Relaxed structures from a DFT study of the gas-phase insertion AlH(CH3)2 + SiCl2 → Al(SiHCl2)(CH3)2

They can include metastable forms and fragments. Learned potentials proposed many of the starting structures.

A free molecule (1 Al, 2 C, 2 Cl, 7 H and 1 Si atoms, singlet), relaxed in ωB97X-D3(BJ):
13
pbc="F F F"
Al -0.257 -0.087 0.131
C -1.849 -1.066 -0.419
H -2.445 -0.477 -1.138
H -2.506 -1.336 0.423
H -1.572 -1.998 -0.942
C 0.196 0.416 1.954
H 1.283 0.372 2.132
H -0.105 1.465 2.132
H -0.309 -0.203 2.713
Cl 2.977 -0.742 -1.337
Si 1.392 0.581 -1.545
H 1.092 0.604 -2.998
Cl 2.104 2.474 -1.104

The reactants' complex (1 Al, 2 C, 2 Cl, 7 H and 1 Si atoms, singlet), relaxed in ωB97X-D3(BJ):
13
pbc="F F F"
Al 0.599 -0.734 -0.446
C 1.566 -0.208 1.144
H 0.888 0.025 1.98
H 2.206 0.672 0.964
H 2.23 -1.028 1.472
C -0.936 0.849 -1.034
H -0.839 0.753 -2.126
H -1.585 1.725 -0.848
H 0.011 1.256 -0.613
H 1.21 -0.926 -1.887
Cl -2.081 0.27 1.737
Si -2.351 -0.35 -0.267
Cl -0.917 -2.303 -0.074
